Relaxed structures from a DFT study of an O vacancy in amorphous In-Ga-Zn oxide (In:Ga:Zn = 3:1:2)

They can include metastable forms and reference structures, such as a clean host or a free molecule. Learned potentials proposed many of the starting structures, and made any amorphous part.

A periodic cell (Ga12In36O95Zn24), relaxed in HSE06:
167
Lattice="12.8884 0 0 0 12.8884 0 0 0 12.8884" pbc="T T T"
In 10.556 2.022 0.066
In 0.569 12.422 0.145
Zn 3.504 1.326 0.181
O 9.741 10.28 0.159
O 9.117 0.271 0.349
In 9.216 5.024 0.291
O 10.518 6.854 0.335
O 12.653 9.749 0.409
O 4.412 3.013 0.468
In 6.532 3.061 0.573
O 8.635 2.796 0.866
O 0.493 7.156 1.116
O 4.808 10.483 1.135
O 1.969 1.085 1.288
Zn 11.18 10.75 1.339
O 0.24 4.503 1.421
Ga 5.654 12.251 1.438
O 5.051 7.357 1.49
O 7.964 7.609 1.466
In 6.385 9.111 1.468
In 0.341 2.44 1.632
O 7.352 11.385 1.618
Zn 6.548 6.069 1.668
In 1.342 9.067 1.653
Ga 8.41 1.216 1.86
O 12.326 12.37 1.868
O 6.554 1.139 1.999
In 11.789 6.061 2.045
O 2.114 11.006 2.037
O 11.182 2.213 2.24
O 6.078 4.259 2.297
O 9.832 5.202 2.281
Zn 4.225 3.671 2.393
O 3.017 5.108 2.74
Zn 2.956 0.934 2.986
O 4.575 12.453 2.97
O 2.776 8.548 3.143
In 3.925 10.397 3.145
O 10.455 10.943 3.166
O 9.094 0.397 3.34
Zn 11.055 0.432 3.304
In 9.04 7.021 3.29
O 11.035 7.619 3.271
O 5.913 9.595 3.404
In 8.408 11.1 3.465
In 0.711 11.721 3.456
O 1.165 2.575 3.559
In 3.77 6.788 3.638
O 0.19 9.691 3.613
O 8.358 3.109 3.696
O 7.084 6.412 3.727
O 4.198 2.241 3.822
In 10.344 3.755 3.793
In 1.341 4.644 3.918
O 12.166 4.98 3.965
In 5.812 0.826 4.058
O 8.699 9.057 4.23
In 6.897 4.346 4.297
In 11.042 9.427 4.432
O 2.171 12.871 4.459
O 1.765 6.617 4.75
O 7.143 12.109 4.741
O 12.362 0.052 4.789
In 6.692 8.363 4.803
Zn 8.54 1.566 4.903
Zn 11.563 6.483 5.039
In 1.477 8.773 4.998
O 9.769 5.72 5.069
O 5.102 4.661 5.244
O 3.501 10.223 5.226
O 10.338 2.169 5.257
In 0.885 1.664 5.368
O 4.744 7.411 5.386
Zn 3.819 3.24 5.512
O 6.723 1.928 5.591
O 2.088 4.041 5.846
O 12.052 8.124 5.847
O 1.056 10.593 6.246
In 2.917 11.926 6.242
O 7.28 7.237 6.412
Ga 6.567 11.543 6.397
Zn 4.205 8.938 6.53
O 6.31 9.742 6.497
O 10.782 10.547 6.451
O 5.084 12.723 6.482
O 12.613 2.831 6.747
In 2.142 6.043 6.741
Zn 8.85 6.121 6.671
In 12.482 11.996 6.747
O 7.511 4.607 6.807
In 5.705 5.864 6.818
O 2.202 8.169 6.938
O 1.525 0.522 6.99
Ga 10.899 2.2 6.973
Ga 5.728 1.495 7.1
Zn 10.91 8.693 7.335
O 4.139 2.403 7.353
Zn 9.663 11.798 7.445
O 11.08 0.462 7.667
O 7.784 12.059 7.678
O 3.844 5.778 7.985
In 0.977 9.436 8.037
O 9.761 3.073 8.086
O 0.636 5.515 8.054
O 9.355 7.694 8.072
In 7.176 8.473 8.052
Ga 7.979 3.519 8.18
Ga 0.496 3.692 8.171
O 3.115 11.753 8.402
O 6.733 2.151 8.526
O 4.565 8.927 8.475
In 2.719 1.027 8.698
Zn 3.739 3.956 8.654
O 12.788 11.176 8.739
O 6.323 6.596 8.827
O 12.203 8.49 8.855
O 2.054 3.073 9.031
Zn 4.5 7.168 9.332
Zn 12.604 6.558 9.386
Ga 3.767 10.331 9.351
O 9.983 11.559 9.435
Zn 8.006 11.383 9.55
O 12.251 3.199 9.578
O 10.861 5.803 9.673
O 7.477 9.567 9.665
In 11.456 0.315 9.816
O 8.158 4.276 9.85
Ga 9.737 7.202 9.838
O 2.071 9.629 9.843
O 0.86 0.723 9.856
O 4.475 1.053 10.004
Ga 5.758 2.381 10.128
In 10.292 3.809 10.085
In 11.387 10.214 10.126
Zn 1.185 11.673 10.242
O 4.988 4.082 10.272
In 6.808 5.673 10.693
O 10.104 1.596 10.803
In 0.738 2.48 10.93
O 4.725 10.677 10.862
O 10.552 8.533 10.977
Zn 6.13 9.261 10.992
O 8.417 6.963 11.087
Zn 5.423 12.529 11.063
O 0.578 6.906 11.203
O 5.195 7.492 11.216
Zn 1.88 8.32 11.182
O 12.177 11.801 11.293
O 7.451 12.157 11.265
Zn 8.351 1.019 11.412
O 6.776 2.088 11.589
Zn 3.792 4.128 11.861
O 2.158 11.896 11.899
O 1.902 3.631 12.059
O 10.623 3.976 12.153
O 3.247 5.916 12.369
In 12.061 7.955 12.423
O 7.255 9.609 12.519
O 12.61 1.571 12.618
In 8.971 8.336 12.617
Zn 3.527 10.785 12.618
O 7.138 5.08 12.75
O 4.818 0.003 12.844
Ga 4.149 7.418 12.781
O 2.827 8.762 12.779
Ga 8.275 11.363 12.832
In 1.313 5.504 12.859

A periodic cell (Ga12In36O95Zn24), relaxed in r2SCAN:
167
Lattice="12.8884 0 0 0 12.8884 0 0 0 12.8884" pbc="T T T"
In 10.544 1.983 0.049
Ga 4.153 7.409 0.042
Zn 3.503 1.098 0.117
O 3.33 5.815 0.086
O 9.839 10.316 0.061
In 9.197 5.052 0.19
O 10.559 6.953 0.202
In 0.645 12.28 0.259
O 9.085 0.33 0.361
O 4.38 2.854 0.502
In 6.502 3.026 0.519
O 12.758 10 0.535
O 8.619 2.849 0.782
O 0.419 7.28 1.062
O 4.816 10.491 1.079
O 1.977 1.063 1.237
O 0.3 4.566 1.435
O 7.958 7.618 1.437
In 6.415 9.147 1.445
Zn 11.179 10.811 1.401
Ga 5.73 12.279 1.43
In 0.333 2.455 1.565
O 7.396 11.36 1.614
Zn 6.534 6.05 1.694
O 5.06 7.398 1.697
In 1.372 9.085 1.674
Ga 8.435 1.407 1.983
In 11.77 6.112 1.955
O 12.332 12.467 1.963
O 6.588 1.141 2.059
O 2.111 11.056 2.081
O 11.155 2.273 2.217
O 9.826 5.222 2.183
O 6.079 4.216 2.262
Zn 4.229 3.6 2.39
O 3.045 5.02 2.799
O 4.594 12.447 2.93
Zn 2.914 0.967 2.953
O 2.798 8.548 3.14
In 3.949 10.409 3.116
In 9.035 7.013 3.249
O 10.471 10.86 3.188
O 9.2 0.348 3.268
Zn 11.121 0.524 3.347
O 11.039 7.608 3.261
O 6.008 9.735 3.402
O 1.13 2.512 3.482
O 8.361 2.937 3.544
In 8.431 11.096 3.463
In 0.701 11.73 3.543
In 3.812 6.744 3.564
In 10.313 3.742 3.737
O 7.1 6.346 3.723
O 0.201 9.683 3.683
O 4.167 2.214 3.825
In 1.288 4.617 3.801
O 12.118 4.953 3.912
In 5.757 0.803 4.108
O 8.701 9.015 4.246
In 6.901 4.212 4.277
O 2.203 0.022 4.477
In 11.048 9.384 4.503
O 1.717 6.591 4.704
In 6.676 8.363 4.756
O 7.362 12.258 4.819
O 12.365 0.081 4.854
Zn 8.521 1.383 4.881
O 9.737 5.647 4.968
Zn 11.556 6.432 5.001
In 1.524 8.763 5.016
O 5.047 4.651 5.1
O 3.483 10.244 5.197
O 10.253 2.153 5.259
O 4.725 7.459 5.309
In 0.94 1.746 5.397
O 6.725 2.037 5.541
Zn 3.761 3.267 5.521
O 1.94 3.901 5.748
O 11.983 8.026 5.897
In 2.949 11.969 6.245
O 1.081 10.581 6.3
O 5.188 12.735 6.339
O 7.172 7.241 6.41
O 6.362 9.792 6.43
Ga 6.675 11.577 6.41
Zn 8.78 6.171 6.493
Zn 4.188 8.958 6.467
O 10.812 10.457 6.519
O 7.483 4.612 6.625
O 12.528 2.814 6.744
In 5.629 5.823 6.721
In 2.039 5.967 6.677
In 12.536 12.012 6.82
O 1.466 0.514 7.014
Ga 5.699 1.568 7.033
Ga 10.836 2.135 6.968
O 2.189 8.131 6.957
O 4.002 2.173 7.155
Zn 10.872 8.566 7.43
Zn 9.717 11.678 7.526
O 11.051 0.416 7.702
O 3.808 5.617 7.699
O 7.851 12.064 7.742
O 0.559 5.459 8.046
O 9.277 7.47 7.99
In 7.036 8.492 8.047
O 9.663 2.983 8.101
Ga 7.949 3.645 8.088
In 0.934 9.406 8.089
Ga 0.448 3.635 8.172
O 4.631 9.001 8.375
O 3.263 11.831 8.353
O 6.612 2.39 8.469
In 2.788 1.138 8.639
O 12.782 11.171 8.832
O 6.157 6.654 8.858
O 12.175 8.403 8.879
O 2.054 3.177 9.056
Zn 4.273 7.22 9.076
Ga 3.788 10.364 9.299
Zn 3.174 4.727 9.392
Zn 12.578 6.529 9.434
O 12.249 2.937 9.539
Ga 9.303 6.433 9.533
O 10.049 11.453 9.531
O 8.242 4.753 9.59
O 10.898 5.617 9.625
Zn 8.068 11.348 9.6
O 7.486 9.546 9.666
In 11.522 0.248 9.826
O 1.052 0.691 9.864
O 2.114 9.674 9.855
O 4.49 1.119 10.027
Ga 5.652 2.538 10.101
In 10.348 3.626 10.06
O 2.946 6.503 10.15
Zn 1.252 11.66 10.312
In 11.411 10.117 10.399
O 4.937 4.234 10.454
O 10.09 1.536 10.781
In 6.567 5.861 10.807
O 4.763 10.68 10.82
In 0.821 2.425 10.943
Zn 2.091 8.014 10.941
Zn 6.16 9.271 11.027
Zn 5.446 12.536 10.99
O 8.47 6.989 11.066
O 0.461 6.883 11.242
O 7.47 12.186 11.249
Zn 8.307 1.053 11.42
O 6.873 2.308 11.432
O 12.283 11.888 11.367
O 5.439 7.547 11.609
O 1.884 3.785 11.943
O 2.309 11.975 11.958
O 10.622 3.955 12.111
Zn 3.8 4.174 12.103
In 12.099 8.226 12.319
O 7.34 9.68 12.506
Zn 3.54 10.629 12.526
O 12.614 1.593 12.606
In 8.99 8.347 12.6
O 2.806 8.71 12.716
O 5.067 0.105 12.796
O 7.103 5.11 12.751
In 1.285 5.619 12.794
Ga 8.337 11.421 12.833

A periodic cell (Ga12In36O95Zn24), relaxed in HSE06:
167
Lattice="12.8884 0 0 0 12.8884 0 0 0 12.8884" pbc="T T T"
Ga 4.138 7.395 0.036
O 9.818 10.295 0.041
In 10.545 2.059 0.069
In 9.234 5.234 0.1
O 3.308 5.81 0.12
Zn 3.536 1.171 0.176
O 10.58 7.025 0.178
In 0.599 12.326 0.242
O 9.132 0.233 0.312
O 4.441 2.882 0.525
O 12.748 10.012 0.543
In 6.569 3.052 0.562
O 8.632 2.718 0.855
O 0.431 7.301 1.035
O 4.806 10.466 1.099
O 1.983 1.096 1.259
O 0.266 4.577 1.352
O 7.966 7.62 1.41
In 6.392 9.117 1.445
Zn 11.159 10.814 1.389
Ga 5.695 12.236 1.441
In 0.351 2.49 1.581
O 7.395 11.366 1.607
Zn 6.539 6.064 1.681
O 5.045 7.388 1.689
In 1.366 9.103 1.664
Ga 8.417 1.153 1.843
In 11.797 6.144 1.935
O 12.326 12.473 1.963
O 6.578 1.091 2.053
O 9.847 5.268 2.111
O 2.119 11.043 2.116
O 11.185 2.294 2.213
O 6.088 4.245 2.27
Zn 4.253 3.609 2.426
O 3.047 5.012 2.862
Zn 2.941 0.926 2.973
O 4.589 12.426 2.954
O 2.762 8.548 3.145
In 3.94 10.392 3.138
In 9.05 7.034 3.225
O 11.043 7.637 3.226
O 10.433 10.852 3.17
O 9.173 0.374 3.3
Zn 11.112 0.576 3.372
O 5.978 9.679 3.39
O 1.1 2.543 3.514
In 8.411 11.061 3.468
In 0.692 11.739 3.528
In 3.777 6.77 3.554
O 8.374 3.111 3.65
In 10.324 3.788 3.673
O 7.111 6.398 3.707
O 0.193 9.708 3.7
O 4.192 2.19 3.832
In 1.296 4.62 3.869
O 12.133 4.986 3.863
In 5.785 0.778 4.109
O 8.686 9.005 4.237
In 6.901 4.313 4.279
O 2.183 0.015 4.487
In 11.049 9.402 4.484
O 1.695 6.601 4.73
Zn 8.546 1.537 4.836
In 6.668 8.344 4.76
O 7.271 12.153 4.766
O 12.367 0.066 4.859
O 9.743 5.707 4.941
Zn 11.556 6.461 4.962
In 1.498 8.771 5.025
O 10.335 2.168 5.213
O 5.079 4.62 5.154
O 3.466 10.24 5.207
O 4.713 7.435 5.291
In 0.929 1.721 5.397
Zn 3.78 3.237 5.538
O 6.754 1.945 5.572
O 1.97 3.917 5.778
O 11.97 8.051 5.867
O 1.075 10.582 6.322
In 2.939 11.961 6.253
O 7.147 7.227 6.419
O 6.347 9.753 6.436
Ga 6.654 11.539 6.392
O 5.179 12.696 6.383
Zn 8.773 6.173 6.48
Zn 4.176 8.934 6.458
O 10.812 10.471 6.501
O 7.489 4.621 6.662
In 2.056 5.981 6.689
O 12.556 2.806 6.755
In 5.633 5.806 6.752
In 12.537 12.009 6.825
Ga 10.857 2.143 6.942
O 1.473 0.512 7.012
O 2.173 8.139 6.951
Ga 5.723 1.517 7.058
O 4.035 2.147 7.168
Zn 10.868 8.569 7.41
Zn 9.718 11.686 7.514
O 11.06 0.426 7.702
O 3.815 5.645 7.72
O 7.842 12.006 7.719
O 0.583 5.461 8.048
O 9.267 7.465 7.994
In 7.017 8.479 8.048
O 9.678 2.978 8.083
Ga 7.958 3.629 8.096
In 0.931 9.411 8.09
Ga 0.475 3.638 8.173
O 4.62 8.995 8.378
O 3.246 11.825 8.356
O 6.633 2.371 8.489
In 2.805 1.143 8.637
O 12.177 8.404 8.843
O 12.771 11.174 8.837
O 6.171 6.652 8.888
O 2.074 3.179 9.041
Zn 4.28 7.217 9.09
Ga 3.775 10.36 9.293
Zn 3.182 4.728 9.412
Zn 12.566 6.535 9.416
O 12.271 2.962 9.55
Ga 9.293 6.419 9.523
O 10.039 11.447 9.522
O 8.25 4.742 9.591
O 10.891 5.615 9.608
Zn 8.055 11.309 9.581
O 7.484 9.501 9.676
In 11.466 0.249 9.825
O 2.109 9.66 9.834
O 1.102 0.712 9.874
O 4.511 1.119 10.021
In 10.364 3.628 10.037
Ga 5.676 2.529 10.126
O 2.983 6.497 10.2
Zn 1.235 11.682 10.304
In 11.424 10.136 10.385
O 4.965 4.226 10.477
O 10.095 1.559 10.793
In 6.569 5.843 10.82
O 4.745 10.672 10.815
In 0.827 2.424 10.943
Zn 2.092 8.019 10.935
Zn 6.131 9.261 11.024
Zn 5.43 12.534 11.003
O 8.518 6.922 11.117
O 0.458 6.893 11.229
O 7.46 12.172 11.229
Zn 8.318 1.036 11.415
O 12.249 11.936 11.354
O 6.869 2.277 11.477
O 5.458 7.52 11.636
O 1.906 3.796 11.897
O 2.234 11.918 11.978
O 10.539 3.982 12.083
Zn 3.816 4.184 12.131
In 12.123 8.264 12.296
O 7.31 9.667 12.512
Zn 3.528 10.641 12.54
O 12.609 1.641 12.62
In 8.981 8.374 12.584
O 2.809 8.703 12.713
O 4.992 0.037 12.813
O 7.146 5.096 12.753
In 1.28 5.622 12.752
Ga 8.307 11.376 12.802

A periodic cell (Ga12In36O95Zn24), relaxed in r2SCAN:
167
Lattice="12.8884 0 0 0 12.8884 0 0 0 12.8884" pbc="T T T"
Zn 3.468 1.155 0.08
In 1.321 5.548 0.074
In 0.566 12.32 0.103
In 9.176 5.08 0.222
O 9.757 10.324 0.2
O 9.067 0.328 0.284
O 12.711 9.811 0.432
O 4.361 2.864 0.471
In 6.487 3.026 0.49
O 10.499 6.934 0.454
O 8.616 2.844 0.771
O 4.767 10.451 1.102
O 1.955 1.015 1.219
O 0.464 7.168 1.247
O 7.883 7.587 1.331
In 6.374 9.135 1.414
Zn 11.208 10.738 1.374
Ga 5.656 12.246 1.387
In 0.339 2.384 1.519
O 0.226 4.497 1.539
Zn 6.484 6.019 1.644
In 1.419 9.051 1.648
O 7.339 11.397 1.57
O 5.031 7.372 1.659
Ga 8.403 1.318 1.86
O 12.37 12.345 1.866
O 6.547 1.147 1.962
O 11.161 2.131 2.121
In 11.74 6.043 2.124
O 2.154 10.986 2.07
O 6.036 4.21 2.243
Zn 4.167 3.628 2.342
O 9.768 5.158 2.285
O 2.955 5.036 2.732
Zn 2.925 0.927 2.921
O 4.578 12.436 2.916
In 8.983 7.119 3.052
O 9.143 0.34 3.209
In 3.973 10.368 3.181
O 10.469 10.942 3.183
Zn 11.073 0.27 3.267
O 2.767 8.533 3.251
O 10.962 7.515 3.412
O 6.056 9.684 3.387
In 8.38 11.105 3.403
O 1.058 2.5 3.464
O 8.342 2.908 3.546
In 0.756 11.682 3.499
In 10.366 3.492 3.581
In 3.783 6.702 3.617
O 0.128 9.653 3.564
O 7.2 6.311 3.727
O 4.147 2.227 3.766
In 1.198 4.585 3.814
In 5.76 0.831 4.015
O 11.955 4.912 4.059
O 8.72 9.058 4.123
In 6.875 4.176 4.23
O 2.219 0.008 4.456
In 11.004 9.402 4.466
O 1.719 6.491 4.696
O 12.385 0.034 4.761
In 6.748 8.364 4.804
O 7.306 12.26 4.78
Zn 8.483 1.353 4.857
In 1.256 8.586 4.98
O 5.043 4.695 5.055
O 10.243 2.073 5.223
Zn 11.149 6.343 5.23
O 4.825 7.443 5.315
O 3.792 10.366 5.267
In 0.957 1.724 5.369
O 6.658 2.013 5.5
Zn 3.786 3.279 5.489
O 1.944 3.857 5.722
O 12.09 8.022 5.812
Zn 8.954 5.97 6.178
O 1.146 10.54 6.169
In 2.994 11.975 6.25
O 7.429 7.166 6.383
Zn 4.126 8.899 6.448
O 10.867 10.498 6.434
Ga 6.686 11.546 6.401
O 7.556 4.553 6.547
O 6.594 9.739 6.458
O 5.189 12.662 6.479
O 12.542 2.792 6.727
In 5.744 5.845 6.697
In 2.115 5.912 6.673
In 12.568 11.987 6.716
O 2.218 8.087 6.844
Ga 10.838 2.139 6.93
O 1.465 0.489 6.979
Ga 5.659 1.511 7.014
O 3.956 2.135 7.094
Zn 11.023 8.596 7.34
Zn 9.735 11.72 7.432
O 11.098 0.417 7.642
O 3.903 5.546 7.632
O 7.888 12.112 7.684
O 9.689 3.016 8.043
O 0.569 5.487 7.988
In 7.308 8.444 8.032
In 1.105 9.415 8.022
Ga 7.938 3.588 8.065
Ga 0.407 3.673 8.144
O 9.437 8.04 8.263
O 4.577 9.026 8.34
O 6.582 2.325 8.415
O 3.092 11.816 8.43
In 2.735 1.173 8.616
O 12.873 11.158 8.69
O 6.229 6.667 8.788
O 12.34 8.446 8.872
O 2.017 3.209 9.067
Zn 4.387 7.248 9.138
Zn 3.236 4.736 9.311
Ga 3.788 10.362 9.31
O 10.045 11.514 9.431
O 12.182 3.139 9.547
Zn 12.712 6.514 9.454
Zn 8.06 11.349 9.527
O 10.908 5.809 9.613
O 8.101 4.403 9.714
O 7.398 9.591 9.663
In 11.49 0.316 9.785
O 0.897 0.757 9.816
O 2.859 6.544 9.947
Ga 9.81 7.215 9.856
O 2.114 9.643 9.87
O 4.431 1.13 9.995
Ga 5.649 2.523 10.05
In 10.229 3.84 10.01
In 11.489 10.169 10.055
Zn 1.31 11.709 10.164
O 4.92 4.211 10.399
O 10.073 1.597 10.725
In 6.717 5.779 10.697
O 4.738 10.696 10.834
In 0.741 2.518 10.898
Zn 2.103 7.977 10.948
O 10.629 8.546 11.023
Zn 6.107 9.255 11.002
Zn 5.444 12.566 10.962
O 8.512 6.885 11.13
O 12.246 11.783 11.237
O 7.46 12.187 11.195
Zn 8.303 1.058 11.313
O 0.484 6.824 11.34
O 6.753 2.159 11.454
O 5.406 7.484 11.474
O 2.24 11.956 11.882
Zn 3.772 4.124 12.012
O 1.837 3.676 12.111
O 10.601 4.018 12.09
O 12.578 1.542 12.538
In 12.096 7.993 12.499
In 8.981 8.404 12.547
O 7.29 9.688 12.482
Zn 3.518 10.675 12.527
O 7.083 5.079 12.734
O 2.812 8.677 12.715
O 4.916 0 12.763
In 10.511 2.024 12.848
O 3.345 5.793 12.843
Ga 8.294 11.428 12.797
Ga 4.182 7.381 12.865

A periodic cell (Ga12In36O95Zn24), relaxed in HSE06:
167
Lattice="12.8884 0 0 0 12.8884 0 0 0 12.8884" pbc="T T T"
In 1.296 5.541 0.025
O 3.315 5.788 0.02
Zn 3.499 1.216 0.127
In 0.539 12.364 0.077
In 9.21 5.08 0.237
O 9.738 10.296 0.192
O 9.111 0.272 0.257
O 10.493 6.926 0.421
O 12.686 9.78 0.439
O 4.407 2.901 0.482
In 6.532 3.033 0.51
O 8.642 2.78 0.826
O 4.762 10.446 1.101
O 1.968 1.051 1.241
O 0.462 7.164 1.221
O 7.889 7.597 1.324
In 6.35 9.111 1.403
Zn 11.194 10.739 1.357
Ga 5.634 12.216 1.379
In 0.345 2.395 1.548
O 0.23 4.497 1.501
Zn 6.491 6.039 1.609
O 5.018 7.367 1.647
In 1.402 9.058 1.635
O 7.343 11.422 1.561
Ga 8.405 1.178 1.78
O 12.37 12.34 1.847
O 6.557 1.145 1.944
O 11.174 2.127 2.125
In 11.764 6.057 2.119
O 2.156 10.974 2.081
O 6.068 4.238 2.237
O 9.801 5.178 2.269
Zn 4.207 3.642 2.368
O 2.99 5.027 2.815
Zn 2.956 0.904 2.942
O 4.588 12.435 2.915
In 8.994 7.141 3.035
O 2.731 8.55 3.244
In 3.966 10.371 3.185
O 10.433 10.971 3.168
Zn 11.049 0.266 3.288
O 9.095 0.387 3.263
O 10.961 7.546 3.368
O 6.017 9.625 3.364
In 8.353 11.096 3.406
O 1.03 2.526 3.497
In 0.756 11.694 3.476
In 10.399 3.513 3.565
In 3.749 6.753 3.595
O 0.116 9.684 3.575
O 8.381 3.073 3.67
O 7.209 6.367 3.708
O 4.185 2.211 3.766
In 1.218 4.591 3.849
In 5.81 0.831 3.978
O 11.979 4.935 4.03
O 8.71 9.066 4.111
In 6.887 4.286 4.22
In 10.994 9.425 4.438
O 2.207 0 4.46
O 1.695 6.512 4.697
O 7.176 12.147 4.724
O 12.393 0.019 4.758
In 6.737 8.344 4.796
Zn 8.51 1.501 4.87
In 1.223 8.597 4.982
O 5.1 4.646 5.128
O 10.319 2.085 5.212
Zn 11.154 6.358 5.207
O 4.807 7.418 5.291
O 3.773 10.375 5.262
In 0.946 1.708 5.37
O 6.687 1.897 5.539
Zn 3.81 3.247 5.502
O 1.978 3.878 5.735
O 12.065 8.048 5.779
Zn 8.954 5.965 6.209
O 1.144 10.541 6.191
In 2.989 11.969 6.266
O 7.404 7.15 6.379
Zn 4.119 8.889 6.424
O 10.872 10.517 6.402
Ga 6.653 11.499 6.388
O 6.56 9.693 6.455
O 7.565 4.556 6.611
O 5.168 12.591 6.614
O 12.573 2.79 6.746
In 5.754 5.827 6.732
In 2.128 5.927 6.657
In 12.574 11.983 6.713
O 2.189 8.095 6.83
Ga 10.865 2.148 6.934
O 1.478 0.49 6.973
Ga 5.68 1.444 7.05
O 3.988 2.102 7.102
Zn 11.009 8.63 7.315
Zn 9.745 11.732 7.417
O 11.117 0.422 7.641
O 3.898 5.598 7.649
O 7.889 12.063 7.641
O 0.608 5.499 7.992
In 7.3 8.429 8.021
In 1.095 9.418 8.02
O 9.703 3.002 8.052
Ga 7.945 3.563 8.095
Ga 0.437 3.689 8.147
O 9.424 8.057 8.243
O 4.529 9.023 8.328
O 6.598 2.294 8.442
O 3.033 11.811 8.466
In 2.745 1.179 8.611
O 12.856 11.16 8.69
O 6.231 6.667 8.801
O 12.322 8.462 8.845
O 2.037 3.199 9.052
Zn 4.37 7.243 9.11
Zn 3.249 4.731 9.316
Ga 3.763 10.353 9.312
Zn 12.68 6.521 9.427
O 10.041 11.505 9.415
Zn 8.051 11.334 9.499
O 12.209 3.215 9.564
O 10.88 5.827 9.599
O 7.352 9.592 9.633
O 8.114 4.384 9.738
In 11.48 0.295 9.778
O 0.874 0.778 9.81
Ga 9.803 7.246 9.837
O 2.095 9.617 9.856
O 4.438 1.129 9.995
In 10.241 3.854 10.004
O 2.919 6.515 10.036
In 11.487 10.176 10.049
Ga 5.665 2.511 10.075
Zn 1.315 11.727 10.135
O 4.944 4.2 10.412
O 10.1 1.586 10.735
In 6.736 5.779 10.697
O 4.716 10.681 10.831
In 0.737 2.524 10.891
Zn 2.092 7.97 10.942
O 10.635 8.558 11.01
Zn 6.096 9.239 10.998
Zn 5.424 12.551 10.973
O 8.491 6.934 11.089
O 12.219 11.789 11.234
O 7.461 12.174 11.182
Zn 8.318 1.04 11.299
O 0.463 6.829 11.323
O 6.771 2.147 11.481
O 5.431 7.464 11.52
O 2.188 11.923 11.884
Zn 3.791 4.159 12.028
O 1.855 3.696 12.051
O 10.576 4.001 12.082
In 12.083 7.986 12.488
In 8.971 8.392 12.537
O 7.274 9.676 12.489
Zn 3.494 10.671 12.529
O 12.593 1.569 12.554
O 7.144 5.069 12.731
O 2.801 8.67 12.715
Ga 8.277 11.388 12.773
O 4.881 12.878 12.771
In 10.526 2.028 12.851
Ga 4.159 7.368 12.858
